Relaxed surfaces of LiLa2S3 (C2/m)

Miller indices refer to the conventional cell with roughly a = 7.0 Å, b = 12.2 Å, c = 7.0 Å, beta = 109.5°. A slab's termination, or an adsorbate's site, needn't be the most stable one. Unless it was free, the lattice is the bulk crystal's, which may come from another functional.

A (131) slab (16 La, 8 Li and 24 S atoms), relaxed in r2SCAN with the first 24 atoms held:
48
Lattice="9.121 0 0 -3.5875 11.0056 0 0 0 24.4222" pbc="T T F"
S 6.039 4.957 10.711
S -1.194 8.705 10.711
La 1.447 0.425 10.766
S 4.258 1.309 10.777
Li 6.925 2.257 10.76
S 0.502 3.15 10.821
La 3.293 4.094 10.767
La -0.346 5.928 10.766
S 2.39 6.898 10.821
La 5.136 7.762 10.765
Li 1.504 9.598 10.771
S 4.171 10.546 10.755
S 7.01 2.271 13.602
S 3.254 4.113 13.646
S 1.534 9.529 13.601
S 1.473 0.465 13.712
La 4.219 1.328 13.655
Li 0.587 3.164 13.662
La 6.064 4.997 13.656
S -0.247 5.881 13.667
Li 2.42 6.829 13.651
S 5.118 7.723 13.711
La -1.212 8.666 13.657
La 4.27 10.5 13.656
S 1.403 0.47 7.782
S 6.892 2.186 7.83
S 3.175 4.075 7.782
S -0.424 5.994 7.836
S 5.063 7.725 7.869
S 1.473 9.583 7.87
La 4.159 1.345 8.008
La 0.416 3.209 8.008
La 2.342 6.831 7.986
La 4.242 10.482 7.988
Li 6.217 5.454 8.207
Li -0.93 8.557 8.233
Li 4.854 7.87 16.189
Li -2.293 10.973 16.215
La 7.095 2.212 16.414
La 3.352 4.076 16.414
La -0.318 5.945 16.434
La 1.581 9.596 16.437
S 4.337 1.346 16.64
S 0.62 3.236 16.593
S 6.108 4.952 16.641
S 2.451 6.845 16.552
S -1.139 8.702 16.554
S 4.348 10.433 16.586

A (10-1) slab (16 La, 8 Li and 24 S atoms), relaxed in r2SCAN with the first 24 atoms held:
48
Lattice="8.1411 0 0 0 12.3169 0 0 0 24.4272" pbc="T T F"
S 8.079 2.1 10.714
S 8.079 10.217 10.714
La 2.003 0 10.767
La 6.074 0 10.767
S 4.069 2.1 10.82
La 2.003 4.104 10.767
Li 6.074 4.098 10.767
S 4.116 6.158 10.758
S 8.032 6.158 10.775
La 2.003 8.213 10.767
Li 6.074 8.219 10.767
S 4.069 10.217 10.82
S 6.011 4.059 13.607
S 6.011 8.258 13.607
S 2.049 0 13.652
S 5.965 0 13.669
Li 4.007 2.061 13.66
La 8.077 2.054 13.66
S 2.002 4.059 13.714
La 4.007 6.158 13.66
La 8.077 6.158 13.66
S 2.002 8.258 13.714
Li 4.007 10.256 13.66
La 8.077 10.263 13.66
S 2.055 4.099 7.771
S 2.055 8.218 7.771
S 2.128 0 7.891
S 6.106 0 7.859
S 6.133 4.088 7.871
S 6.133 8.228 7.871
La 4.082 2.076 7.965
La 0.015 6.158 8.001
La 4.095 6.158 8.024
La 4.082 10.241 7.965
Li 7.843 2.058 8.224
Li 7.843 10.259 8.224
Li 2.238 4.1 16.203
Li 2.238 8.217 16.203
La 1.924 0 16.427
La 5.986 0 16.403
La 5.999 4.082 16.462
S 7.953 6.158 16.536
La 5.999 8.235 16.462
S 3.948 2.07 16.557
S 3.974 6.158 16.568
S 3.948 10.247 16.557
S 8.026 2.059 16.656
S 8.026 10.258 16.656

A (001) slab (16 La, 8 Li and 24 S atoms), relaxed in r2SCAN:
48
Lattice="7.1123 0 0 0 12.3169 0 0 0 28.889" pbc="T T F"
La 7.037 6.158 8.12
Li 7.081 1.95 8.62
Li 7.081 10.367 8.62
S 1.15 3.988 9.249
S 1.15 8.329 9.249
S 1.115 0 9.431
S 4.667 6.158 9.393
S 4.923 2.065 9.554
S 4.923 10.251 9.554
La 2.469 2.105 10.959
La 2.297 6.158 11.036
La 2.469 10.212 10.959
La 5.947 0 11.206
La 5.987 4.203 11.155
La 5.987 8.114 11.155
S 3.537 0 12.744
S 0.139 2.105 12.785
S 3.526 4.065 12.789
S 3.526 8.252 12.789
S 0.139 10.212 12.785
S 0.098 6.158 12.988
Li 1.299 4.029 14.225
Li 1.299 8.288 14.225
La 4.67 6.158 14.409
La 1.238 0 14.48
Li 4.609 2.129 14.664
Li 4.609 10.188 14.664
S 5.81 0 15.901
S 2.382 2.093 16.1
S 5.769 4.053 16.104
S 2.371 6.158 16.145
S 5.769 8.264 16.104
S 2.382 10.224 16.1
La 7.034 1.956 17.734
La 7.073 6.158 17.683
La 7.034 10.361 17.734
La 3.611 0 17.853
La 3.439 4.054 17.93
La 3.439 8.263 17.93
S 0.985 4.093 19.335
S 0.985 8.224 19.335
S 1.241 0 19.496
S 4.793 6.158 19.458
S 4.758 2.171 19.64
S 4.758 10.146 19.64
Li 5.94 4.208 20.269
Li 5.94 8.108 20.269
La 5.983 0 20.769
